Relaxed structures: P21 HfZrO4(001) [ferroelectric hafnia (100)] on Fm-3m RbBr(100)

1 cell of HfZrO4(001) on 1 of RbBr(100), with [010] along [011]; the film is strained by −3.8% and −4.2% in the plane and +3.2% along its normal. The learned potential PET-MAD placed the film on the substrate, for up to three pairs of terminations. DFT then relaxed up to 6 Å on each side of the interface, with the rest of the substrate held and the rest of the film rigid, and the same atoms of each slab alone.

The interface (6 Br, 8 Hf, 32 O, 6 Rb and 8 Zr atoms), relaxed in r2SCAN+rVV10:
60
Lattice="4.8483 0 0 0 4.8483 0 0 0 56" pbc="T T F"
Rb 2.424 2.425 7.62
Br 4.847 4.847 7.62
Rb 0.011 0.009 11.034
Br 2.419 2.424 11.042
Br 0 0 14.474
Rb 2.424 2.424 14.474
Rb 0 0 17.902
Br 2.424 2.424 17.902
Rb 2.418 2.398 21.342
Br 4.842 4.822 21.316
Br 2.445 2.348 24.778
Rb 4.835 4.8 24.759
O 0.592 1.55 27.152
O 3.464 4.047 27.209
Hf 2.118 2.679 27.787
Hf 4.521 0.337 28.416
O 1.281 4.042 28.89
O 3.111 1.664 29.186
O 0.699 1.517 29.877
O 3.777 4.222 30.224
Zr 1.979 0.266 30.772
Zr 4.401 2.555 31.153
O 1.392 3.45 31.664
O 3.165 1.2 32.194
O 0.748 1.193 32.469
O 3.834 3.446 33.025
Hf 1.965 2.531 33.501
Hf 4.388 0.316 33.876
O 1.406 4.255 34.352
O 3.159 1.666 34.961
O 0.734 1.673 35.095
O 3.848 4.277 35.722
Zr 1.95 0.317 36.207
Zr 4.376 2.544 36.583
O 1.435 3.432 37.069
O 3.163 1.186 37.694
O 0.738 1.192 37.83
O 3.834 3.447 38.438
Hf 1.965 2.532 38.915
Hf 4.388 0.317 39.29
O 1.406 4.256 39.766
O 3.159 1.667 40.375
O 0.734 1.674 40.509
O 3.848 4.278 41.136
Zr 1.95 0.318 41.621
Zr 4.376 2.545 41.997
O 1.435 3.433 42.484
O 3.173 1.188 43.067
O 0.746 1.209 43.309
O 3.784 3.478 43.823
Hf 1.99 2.541 44.348
Hf 4.402 0.295 44.707
O 1.287 4.157 45.271
O 3.186 1.609 45.691
O 0.764 1.582 46.139
O 3.652 4.143 46.489
Zr 2.041 0.278 47.154
Zr 4.41 2.595 47.395
O 0.982 3.791 48.178
O 3.145 1.445 48.375

The strained slab of P21 HfZrO4(001) [ferroelectric hafnia (100)] alone (8 Hf, 32 O and 8 Zr atoms), relaxed in r2SCAN+rVV10:
48
Lattice="4.8483 0 0 0 4.8483 0 0 0 34.56" pbc="T T F"
O 0.718 1.445 6.663
O 3.408 3.807 6.874
Hf 1.986 2.61 7.607
Hf 4.476 0.292 7.869
O 1.205 4.116 8.529
O 3.173 1.592 8.835
O 0.753 1.602 9.324
O 3.748 4.203 9.764
Zr 1.966 0.29 10.318
Zr 4.4 2.552 10.674
O 1.393 3.449 11.2
O 3.174 1.202 11.744
O 0.752 1.186 11.974
O 3.838 3.45 12.549
Hf 1.969 2.535 13.026
Hf 4.391 0.32 13.401
O 1.41 4.258 13.877
O 3.163 1.669 14.485
O 0.737 1.677 14.62
O 3.852 4.28 15.246
Zr 1.954 0.321 15.732
Zr 4.38 2.548 16.107
O 1.438 3.436 16.594
O 3.167 1.19 17.219
O 0.742 1.195 17.355
O 3.838 3.451 17.963
Hf 1.969 2.536 18.44
Hf 4.391 0.321 18.815
O 1.41 4.259 19.291
O 3.163 1.67 19.899
O 0.737 1.678 20.034
O 3.852 4.282 20.66
Zr 1.954 0.322 21.146
Zr 4.38 2.549 21.521
O 1.438 3.437 22.008
O 3.176 1.192 22.592
O 0.75 1.213 22.833
O 3.788 3.481 23.347
Hf 1.994 2.545 23.873
Hf 4.405 0.299 24.232
O 1.291 4.161 24.796
O 3.19 1.613 25.215
O 0.768 1.585 25.663
O 3.656 4.147 26.014
Zr 2.045 0.281 26.679
Zr 4.414 2.598 26.919
O 0.986 3.794 27.703
O 3.149 1.449 27.899

The interface (6 Br, 8 Hf, 32 O, 6 Rb and 8 Zr atoms), relaxed in r2SCAN+rVV10:
60
Lattice="4.8483 0 0 0 4.8483 0 0 0 56" pbc="T T F"
Rb 2.424 2.425 7.61
Br 4.847 4.847 7.61
Rb 0.011 0.009 11.025
Br 2.419 2.424 11.032
Br 0 0 14.464
Rb 2.424 2.424 14.464
Rb 0 0 17.892
Br 2.424 2.424 17.892
Br 0.006 0.069 21.31
Rb 2.431 2.494 21.337
Rb 0.01 0.155 24.75
Br 2.473 2.604 24.768
O 0.632 3.409 27.163
O 3.514 0.955 27.256
Zr 2.136 2.297 27.878
Zr 4.564 4.627 28.447
O 1.365 0.856 28.957
O 3.199 3.285 29.285
O 0.797 3.378 29.874
O 3.828 0.734 30.272
Hf 2.056 4.648 30.795
Hf 4.49 2.382 31.175
O 1.44 1.451 31.684
O 3.24 3.721 32.19
O 0.824 3.737 32.467
O 3.928 1.497 33.037
Zr 2.03 2.385 33.523
Zr 4.456 4.612 33.898
O 1.515 0.652 34.385
O 3.244 3.254 35.01
O 0.819 3.26 35.146
O 3.915 0.667 35.754
Hf 2.046 4.6 36.231
Hf 4.468 2.385 36.606
O 1.486 1.476 37.082
O 3.239 3.735 37.69
O 0.814 3.742 37.825
O 3.928 1.498 38.451
Zr 2.03 2.386 38.937
Zr 4.456 4.613 39.312
O 1.515 0.653 39.799
O 3.244 3.255 40.424
O 0.819 3.261 40.56
O 3.915 0.668 41.168
Hf 2.046 4.601 41.645
Hf 4.468 2.386 42.02
O 1.486 1.477 42.496
O 3.251 3.734 43.071
O 0.827 3.724 43.302
O 3.881 1.469 43.84
Zr 2.052 2.373 44.372
Zr 4.466 4.631 44.726
O 1.381 0.737 45.295
O 3.249 3.324 45.723
O 0.827 3.336 46.203
O 3.706 0.801 46.521
Hf 2.121 4.635 47.175
Hf 4.488 2.317 47.435
O 1.049 1.116 48.185
O 3.214 3.476 48.385

The strained slab of P21 HfZrO4(001) [ferroelectric hafnia (100)] alone (8 Hf, 32 O and 8 Zr atoms), relaxed in r2SCAN+rVV10:
48
Lattice="4.8483 0 0 0 4.8483 0 0 0 34.56" pbc="T T F"
O 0.807 3.494 6.666
O 3.511 1.157 6.869
Zr 2.061 2.326 7.632
Zr 4.545 4.647 7.878
O 1.304 0.786 8.55
O 3.254 3.35 8.886
O 0.833 3.317 9.347
O 3.797 0.764 9.773
Hf 2.053 4.633 10.325
Hf 4.489 2.382 10.69
O 1.442 1.451 11.211
O 3.25 3.722 11.726
O 0.83 3.741 11.97
O 3.933 1.493 12.553
Zr 2.034 2.381 13.039
Zr 4.461 4.609 13.414
O 1.519 0.648 13.901
O 3.248 3.25 14.526
O 0.823 3.256 14.662
O 3.919 0.663 15.27
Hf 2.05 4.597 15.747
Hf 4.472 2.382 16.122
O 1.491 1.472 16.598
O 3.243 3.731 17.206
O 0.818 3.739 17.341
O 3.933 1.494 17.968
Zr 2.034 2.382 18.453
Zr 4.461 4.61 18.828
O 1.519 0.649 19.315
O 3.248 3.252 19.94
O 0.823 3.257 20.076
O 3.919 0.664 20.684
Hf 2.05 4.598 21.161
Hf 4.472 2.383 21.536
O 1.491 1.473 22.012
O 3.256 3.73 22.587
O 0.831 3.72 22.818
O 3.885 1.465 23.356
Zr 2.056 2.37 23.889
Zr 4.47 4.627 24.242
O 1.385 0.733 24.811
O 3.253 3.32 25.239
O 0.831 3.333 25.719
O 3.71 0.797 26.037
Hf 2.125 4.632 26.692
Hf 4.492 2.313 26.951
O 1.054 1.112 27.701
O 3.219 3.472 27.901
